Relaxed surfaces of Ga2S3 (P61)

Miller indices refer to the conventional cell with roughly a = 6.4 Å, c = 18.0 Å. A slab's termination, or an adsorbate's site, needn't be the most stable one. Unless it was free, the lattice is the bulk crystal's, which may come from another functional.

A (10-10) slab (24 Ga and 36 S atoms), relaxed in r2SCAN with the first 30 atoms held:
60
Lattice="6.4799 0 0 0 18.1397 0 0 0 25.2247" pbc="T T F"
Ga 5.418 18.083 10.567
S 1.123 0.701 10.682
S 5.37 3.725 10.674
S 1.009 6.859 10.707
Ga 1.24 15.06 10.67
S 5.497 15.775 10.736
Ga 1.091 3.022 10.783
Ga 5.441 6.045 10.753
S 5.334 9.882 10.786
S 1.134 12.751 10.823
S 4.363 0.658 12.525
Ga 4.178 2.967 12.509
S 2.155 3.835 12.533
Ga 2.13 -0.001 12.643
S 4.247 6.748 12.604
Ga 4.35 9.069 12.582
S 2.233 15.818 12.62
S 2.117 9.728 12.7
Ga 2.302 12.037 12.715
S 4.325 12.905 12.691
S 1.146 0.812 14.439
S 5.346 3.681 14.402
Ga 5.388 12.092 14.441
S 0.983 6.705 14.489
S 5.356 9.771 14.542
Ga 1.038 15.115 14.472
S 5.471 15.929 14.518
Ga 5.24 5.99 14.554
S 1.11 12.795 14.55
Ga 1.062 9.013 14.657
S 1.048 12.487 6.958
S 1.262 6.711 7.074
S 5.393 9.421 7.338
Ga 5.691 11.622 7.722
Ga 0.735 8.333 8.401
S 4.557 0.168 8.531
S 4.285 13.004 8.606
S 1.992 15.61 8.656
S 1.996 3.473 8.792
Ga 2.226 12.146 8.815
Ga 1.962 5.648 8.929
S 4.177 6.606 8.969
Ga 4.044 16.23 8.992
Ga 4.15 8.871 9.205
S 2.133 9.846 9.311
S 4.346 0.776 15.913
Ga 2.33 17.941 16.019
Ga 2.436 7.16 16.233
Ga 4.518 14.718 16.296
S 2.303 15.676 16.256
Ga 4.254 3.076 16.41
S 4.484 12.543 16.432
S 2.195 3.934 16.619
S 4.488 6.54 16.568
S 1.923 9.237 16.693
Ga 5.745 17.403 16.824
Ga 0.789 2.553 17.502
S 1.087 0.351 17.886
S 5.218 15.781 18.151
S 5.432 3.417 18.267

A (10-10) slab (24 Ga and 36 S atoms), relaxed in r2SCAN:
60
Lattice="6.4799 0 0 0 18.1397 0 0 0 23.6416" pbc="T T F"
S 4.527 6.437 6.606
S 2.06 3.827 6.945
S 2.013 15.684 6.921
S 4.351 0.496 7.059
S 2.108 9.509 7.108
S 4.335 12.676 7.208
Ga 2.767 7.451 7.362
Ga 4.095 4.456 7.527
Ga 2.444 17.733 7.568
Ga 3.842 14.73 7.666
Ga 0.991 3.07 8.734
S 1.019 0.677 8.906
S 1.199 6.801 8.921
Ga 5.289 18.065 9.009
S 5.301 3.5 9.061
Ga 1.067 9.165 9.066
S 5.316 9.714 9.086
Ga 5.433 12.075 9.082
S 1.099 12.668 9.063
S 5.363 15.687 9.082
S 2.125 3.646 10.721
S 4.305 0.671 10.848
S 4.27 6.672 10.794
Ga 2.054 5.942 10.888
Ga 2.127 12.052 10.921
S 2.172 15.8 10.947
S 2.116 9.73 11.046
S 4.345 12.719 11.048
Ga 4.245 15.031 11.009
Ga 4.308 8.991 11.055
S 1.124 0.66 12.596
S 5.375 3.649 12.594
Ga 5.475 5.961 12.633
Ga 5.412 18.061 12.587
Ga 1.113 2.982 12.721
S 1.068 6.73 12.694
S 5.415 9.741 12.794
Ga 1.186 15.012 12.754
S 5.449 15.742 12.847
S 1.115 12.716 12.92
Ga 2.173 0.095 14.575
S 4.404 0.644 14.556
Ga 4.287 3.005 14.559
S 2.141 3.598 14.578
S 4.357 6.617 14.56
Ga 4.43 8.995 14.633
S 4.419 12.57 14.581
S 2.221 9.747 14.735
S 2.041 15.871 14.721
Ga 2.249 12.139 14.908
Ga 5.877 5.66 15.976
Ga 0.796 8.663 16.073
Ga 5.625 13.526 16.114
Ga 0.473 16.521 16.28
S 5.385 3.606 16.434
S 1.132 0.44 16.533
S 5.369 9.566 16.583
S 1.227 6.614 16.72
S 1.18 12.897 16.697
S 5.193 15.507 17.036

A (10-12) slab (36 Ga and 54 S atoms), relaxed in r2SCAN with the first 38 atoms held:
90
Lattice="6.4799 0 0 0 21.3311 0 0 0 28.444" pbc="T T F"
Ga 5.418 16.454 11.287
Ga 5.388 9.32 11.429
S 2.106 20.568 11.742
S 1.007 2.79 11.827
S 2.233 13.447 11.841
S 1.123 17.038 11.783
S 2.094 6.412 11.93
S 1.11 9.861 11.891
Ga 1.11 4.775 13.029
Ga 1.038 11.875 13.046
Ga 2 1.12 13.087
Ga 2.13 15.409 13.081
Ga 1.091 18.958 13.09
S 4.363 16.031 13.328
S 4.223 1.762 13.407
S 5.37 19.613 13.367
S 5.357 5.274 13.476
S 4.374 8.832 13.471
S 5.471 12.543 13.513
Ga 4.178 18.003 14.529
Ga 4.48 10.876 14.556
Ga 5.441 0.214 14.655
Ga 5.542 7.229 14.704
Ga 4.302 3.636 14.765
S 1.009 0.93 15.044
S 2.257 11.449 14.987
S 1.146 15.155 15.036
S 2.155 18.729 15.006
S 2.117 4.341 15.066
S 1.085 7.98 15.141
Ga 2.178 13.501 16.059
Ga 2.149 6.368 16.201
S 5.346 17.615 16.514
S 5.473 10.495 16.613
S 4.363 14.085 16.555
S 4.247 21.168 16.599
S 5.334 3.459 16.702
S 4.35 6.908 16.663
S 5.351 16.455 6.848
S 4.471 6.049 6.943
S 5.329 2.29 6.979
Ga 5.249 4.231 8.026
S 1.426 19.228 8.235
Ga 6.215 17.883 8.255
S 1.971 15.451 8.503
S 2.157 1.281 8.608
S 1.015 4.81 8.599
Ga 4.031 7.29 8.639
S 1.129 11.806 8.626
Ga 4.152 15.783 8.617
S 2.02 8.279 8.719
Ga 4.517 1.489 8.885
Ga 1.169 13.752 9.716
Ga 0.966 20.91 9.656
Ga 2.079 3.196 9.819
Ga 2.222 10.381 9.906
S 4.518 17.892 9.862
Ga 1.026 6.598 10.003
S 4.299 3.632 10.083
S 4.396 10.784 10.123
S 5.374 14.449 10.192
S 5.334 21.289 10.224
S 5.325 7.193 10.474
Ga 4.253 1.853 17.743
Ga 4.137 8.965 17.706
Ga 5.374 19.525 17.804
Ga 5.374 12.43 17.901
Ga 4.245 16.033 17.879
S 1.088 20.351 17.946
S 2.083 9.665 17.96
S 1.166 13.124 18.086
S 2.076 2.469 18.253
S 1.253 6.032 18.389
S 2.239 16.857 18.473
Ga 0.818 15.252 18.725
Ga 0.92 0.833 19.448
Ga 1.172 8.178 19.366
S 5.278 8.386 19.57
Ga 2.233 4.333 19.664
S 5.438 15.699 19.738
Ga 2.465 19.767 19.715
S 5.218 1.484 19.814
S 4.571 19.23 19.848
S 4.991 12.133 20.111
S 4.174 5.183 20.342
Ga 5.604 3.61 20.529
Ga 6.068 10.27 20.516
S 1.758 21.165 21.256
S 1.333 9.277 21.406
S 1.039 3.86 21.506

A (10-11) slab (48 Ga and 72 S atoms), relaxed in r2SCAN with the first 48 atoms held:
120
Lattice="12.9597 0 0 3.2399 18.9879 0 0 0 24.6621" pbc="T T F"
Ga 5.441 3.008 10.354
Ga 11.921 3.008 10.354
Ga 5.37 15.661 10.373
Ga 11.85 15.661 10.373
S 7.603 16.325 10.456
S 14.083 16.325 10.456
S 1.009 3.798 10.551
S 7.489 3.798 10.551
S 4.35 9.992 10.616
S 10.83 9.992 10.616
Ga 7.418 18.536 11.123
Ga 13.898 18.536 11.123
Ga 4.278 12.232 11.227
Ga 10.758 12.232 11.227
S 2.155 0.37 11.402
S 8.634 0.37 11.402
S 5.334 6.663 11.52
S 11.814 6.663 11.52
S 2.231 12.995 11.511
S 8.711 12.995 11.511
S 4.247 3.132 12.331
S 10.727 3.132 12.331
S 4.386 15.907 12.329
S 10.866 15.907 12.329
S 7.614 9.394 12.403
S 14.094 9.394 12.403
Ga 7.72 11.644 12.94
Ga 14.2 11.644 12.94
Ga 4.35 5.356 12.995
Ga 10.83 5.356 12.995
S 8.586 18.659 13.142
S 15.066 18.659 13.142
S 5.497 12.308 13.214
S 11.977 12.308 13.214
S 2.117 5.951 13.303
S 8.596 5.951 13.303
Ga 5.418 14.563 13.735
Ga 11.898 14.563 13.735
Ga 5.24 1.832 13.97
Ga 11.72 1.832 13.97
Ga 2.302 8.152 14
Ga 8.782 8.152 14
S 0.983 2.534 14.119
S 7.463 2.534 14.119
S 7.603 15.253 14.069
S 14.083 15.253 14.069
S 4.325 8.988 14.234
S 10.805 8.988 14.234
S 1.23 4.883 6.931
S 4.354 11.062 6.924
S 10.857 10.982 6.995
Ga 7.924 8.126 7.171
S 8.639 14.091 7.38
S 15.122 14.14 7.47
S 8.481 1.262 7.699
S 1.974 1.372 7.653
S 5.226 7.638 7.842
Ga 8.453 16.53 7.756
Ga 3.93 12.907 7.934
Ga 10.288 12.9 7.928
S 11.819 7.565 8.013
Ga 13.788 6.494 8.281
Ga 1.969 3.428 8.529
Ga 5.362 9.796 8.529
Ga 11.972 9.89 8.581
S 7.536 10.451 8.697
S 14.099 10.515 8.722
S 10.929 16.844 8.694
S 4.41 16.931 8.663
S 4.249 4.174 8.78
S 10.653 4.171 8.794
Ga 15.442 15.859 8.764
Ga 8.7 2.961 8.986
Ga 7.649 0.005 9.406
Ga 1.214 0.308 9.419
Ga 4.396 6.358 9.508
S 5.421 0.793 9.645
S 11.87 0.791 9.613
S 8.511 7.132 9.635
S 5.4 13.437 9.608
S 11.871 13.428 9.62
Ga 10.608 6.376 9.662
S 2.179 7.068 9.966
Ga 8.637 9.296 10.271
Ga 2.147 9.353 10.281
S 9.1 12.02 14.775
Ga 7.577 17.473 14.833
Ga 13.958 17.47 14.83
Ga 7.447 4.732 14.913
Ga 1.062 4.672 14.973
S 11.792 5.42 15.102
S 5.287 5.489 15.129
Ga 12.206 7.627 15.142
Ga 5.739 7.697 15.167
S 14.806 11.778 15.199
S 5.452 18.306 15.205
S 11.95 18.395 15.263
Ga 8.616 14.046 15.732
Ga 15.033 14.03 15.76
S 4.359 14.638 15.848
S 10.893 14.696 15.833
Ga 2.218 1.676 15.908
Ga 8.895 2.542 15.911
Ga 10.574 16.909 15.949
S 4.398 2.064 15.98
S 7.67 8.343 15.977
S 14.104 8.296 15.951
Ga 4.004 16.857 15.968
S 10.97 1.944 16.059
Ga 13.08 12.03 16.741
Ga 9.423 11.071 16.799
S 8.633 17.385 16.813
S 15.094 17.498 16.8
S 8.313 4.386 16.943
S 1.896 4.525 17.059
S 11.474 10.786 17.605
S 1.235 2.646 17.674
S 13.933 13.817 17.7
S 8.155 13.627 17.912
S 7.628 11.612 17.988

A (11-20) slab (48 Ga and 72 S atoms), relaxed in r2SCAN:
120
Lattice="11.2234 0 0 0 18.1397 0 0 0 25.0235" pbc="T T F"
S 10.963 5.571 6.478
S 3.885 6.804 6.613
S 7.323 0.649 6.709
S 3.597 0.579 6.965
S 11.222 1.163 7.036
S 7.601 12.881 6.954
S 7.428 6.628 7.109
S 3.806 12.932 7.07
S 0.15 12.576 7.155
S 9.542 16.099 7.206
Ga 0.124 3.523 7.452
S 5.643 9.952 7.49
Ga 7.638 14.977 7.523
Ga 11.207 14.695 7.551
Ga 3.608 2.58 7.742
Ga 7.49 8.772 7.704
Ga 9.08 0.597 7.797
Ga 5.33 5.825 7.979
Ga 9.428 5.864 8.04
Ga 5.712 12.307 7.992
Ga 3.974 8.455 8.081
S 1.84 15.873 8.147
Ga 1.755 0.139 8.195
S 5.66 3.569 8.153
S 9.367 9.745 8.163
Ga 2.11 12.067 8.171
S 2.129 4.013 8.341
S 5.91 16.061 8.313
S 9.21 3.617 8.426
S 2.039 9.661 8.377
S 5.116 7.16 9.869
S 9.314 0.66 10.226
S 9.325 6.762 10.245
Ga 5.671 15.035 10.246
S 1.816 0.812 10.332
S 5.584 0.752 10.29
Ga 9.404 9.079 10.291
S 5.659 12.72 10.318
S 9.358 12.922 10.289
Ga 1.868 15.152 10.35
S 1.665 6.759 10.407
S 1.982 12.825 10.393
Ga 5.705 3.059 10.453
Ga 9.14 2.934 10.577
Ga 1.864 9.069 10.607
Ga 3.631 0.01 11.272
Ga 3.67 6.132 11.33
Ga 11.182 12.196 11.3
Ga 7.466 0.002 11.413
S 3.732 3.816 11.419
Ga 7.625 12.108 11.391
S 3.814 15.829 11.403
S 0.098 15.937 11.412
S 11.146 3.699 11.48
S 7.517 9.775 11.492
S 3.692 9.868 11.545
S 11.165 9.861 11.529
S 7.483 15.824 11.493
S 7.397 3.891 11.556
Ga 11.037 5.998 11.596
Ga 0.187 15.068 13.428
S 3.707 0.705 13.532
S 0.059 0.792 13.494
S 7.532 0.798 13.479
S 3.741 6.754 13.53
S 0.078 12.769 13.543
S 3.827 12.961 13.467
Ga 3.598 3.038 13.632
S 7.409 6.759 13.621
S 11.126 6.867 13.612
Ga 3.758 9.072 13.61
S 7.491 12.886 13.605
Ga 0.041 3.126 13.724
Ga 7.553 15.202 13.693
Ga 7.592 9.08 13.751
Ga 9.359 -0.001 14.417
Ga 2.083 12.004 14.447
S 9.241 3.755 14.63
Ga 5.519 12.129 14.57
S 9.559 15.829 14.617
Ga 1.82 0.009 14.732
S 5.565 3.65 14.706
S 1.866 3.852 14.734
Ga 9.355 6.082 14.674
S 5.639 9.822 14.734
S 9.407 9.882 14.692
Ga 5.552 5.965 14.777
S 1.909 9.73 14.798
S 1.899 15.831 14.778
S 6.107 16.23 15.154
S 9.184 0.591 16.647
S 2.014 12.687 16.597
S 5.313 6.991 16.711
S 9.095 13.083 16.683
Ga 9.469 9.209 16.828
S 1.856 0.675 16.861
Ga 9.113 2.997 16.853
S 9.384 6.803 16.876
S 5.563 12.639 16.87
Ga 7.25 17.525 16.942
Ga 5.511 3.237 17.031
Ga 1.795 14.933 16.984
Ga 5.894 14.895 17.045
Ga 2.143 9.666 17.227
Ga 7.615 11.65 17.281
Ga 3.733 17.842 17.32
S 5.58 0.882 17.534
Ga 0.016 5.625 17.473
Ga 3.586 5.907 17.5
Ga 11.099 12.593 17.572
S 1.681 7.029 17.817
S 11.073 3.506 17.868
S 3.795 15.698 17.915
S 7.417 3.862 17.954
S 0.002 10.233 17.988
S 3.623 3.812 18.069
S 7.626 9.649 18.058
S 3.9 9.719 18.315
S 7.338 15.874 18.411
S 0.26 14.641 18.546
